Relaxed surfaces of Rb3KTe2Pd2O10 (Pmmn)

Miller indices refer to the conventional cell with roughly a = 6.0 Å, b = 7.7 Å, c = 12.0 Å. A slab's termination, or an adsorbate's site, needn't be the most stable one. Unless it was free, the lattice is the bulk crystal's, which may come from another functional.

A (112) slab (6 K, 60 O, 12 Pd, 18 Rb and 12 Te atoms), relaxed in r2SCAN with the first 40 atoms held:
108
Lattice="9.7543 0 0 -2.3849 15.2646 0 0 0 26.7345" pbc="T T F"
Rb 8.508 1.506 11.301
Rb 7.316 9.213 11.361
Rb 3.631 2.038 11.721
Rb 2.439 9.595 11.662
O 4.281 13.605 11.815
O 7.712 6.606 12.247
O 1.729 14.377 12.199
O 3.234 6.54 12.33
Pd 2.11 4.829 12.415
Te 6.991 4.82 12.411
O 4.777 10.882 12.448
O 0.993 3.117 12.488
Pd 0.918 12.517 12.459
Te 5.799 12.523 12.468
O 6.833 14.158 12.477
O 6.269 3.034 12.593
O 0.1 10.658 12.732
Rb 0.596 7.632 13.125
O 7.316 11.464 13.137
K 1.789 0.092 13.198
K 6.666 0.522 13.537
O 8.508 4.414 13.597
Rb 5.473 8.246 13.609
O 5.969 5.219 14.003
O -0.199 12.844 14.141
O 5.076 12.761 14.247
O 8.991 1.72 14.258
Te 0.271 3.355 14.267
Pd 5.152 3.361 14.275
O 1.293 4.996 14.286
Pd 3.959 11.049 14.319
Te -0.922 11.058 14.323
O 2.835 9.338 14.404
O 4.341 1.501 14.535
O 8.112 9.272 14.487
O 1.789 2.273 14.919
Rb 2.439 13.84 15.013
Rb 3.631 6.283 15.073
Rb 8.508 6.665 15.374
Rb 7.316 14.372 15.433
Rb 6.843 14.573 6.626
O 1.926 0.25 7.008
Rb 7.543 4.824 7.907
O 7.426 2 8.2
O 6.686 9.32 8.494
Te 1.055 7.799 8.729
Te 2.203 0.114 8.81
Pd 6.747 0.372 8.762
O 4.763 6.022 8.818
Pd 5.758 7.784 8.78
O 1.631 9.578 8.785
O -1.447 13.843 8.776
O 0.088 5.864 8.95
O 2.958 1.777 9.05
K 5.061 3.155 9.148
Rb 4.341 10.928 9.089
O 3.842 13.721 9.05
O 1.227 14.221 9.325
Rb -0.374 11.347 9.415
K 0.887 3.458 9.629
O 2.491 7.255 9.865
O -0.131 8.079 10.224
O 1.201 0.418 10.46
O 5.737 0.534 10.454
Pd -0.959 6.258 10.529
O 2.957 4.598 10.577
Te 3.98 6.207 10.58
O 4.981 7.876 10.608
Te 2.771 13.936 10.631
Pd 7.543 13.971 10.581
O 6.475 12.248 10.696
O 8.01 4.405 10.819
O 2.075 12.175 10.811
O 5.474 5.157 11.218
O 0.595 10.721 15.516
O 3.995 3.703 15.923
O 7.814 11.473 15.915
O -0.405 3.63 16.038
Te 3.299 1.942 16.103
O 1.088 8.002 16.126
Pd 8.281 1.907 16.153
Pd 7.029 9.62 16.206
Te 2.089 9.67 16.155
O 3.112 11.279 16.157
O 2.717 0.08 16.28
O 7.254 0.196 16.275
O 6.201 7.799 16.511
O 3.578 8.623 16.87
K 5.182 12.42 17.105
Rb 6.444 4.531 17.32
O 4.842 1.657 17.41
Rb 1.729 4.95 17.645
K 1.008 12.723 17.587
O 2.227 2.157 17.684
O 3.112 14.101 17.684
O 5.982 10.013 17.784
Te 6.251 0.5 17.925
O 4.438 6.3 17.949
O 1.306 9.856 17.916
Pd 1.707 0.241 17.972
O 7.517 2.034 17.958
Pd 0.312 8.094 17.955
Te 5.015 8.079 18.005
O -0.617 6.557 18.241
O -1.356 13.878 18.534
Rb -1.474 11.054 18.828
O 6.528 0.363 19.727
Rb 8.981 1.305 20.109
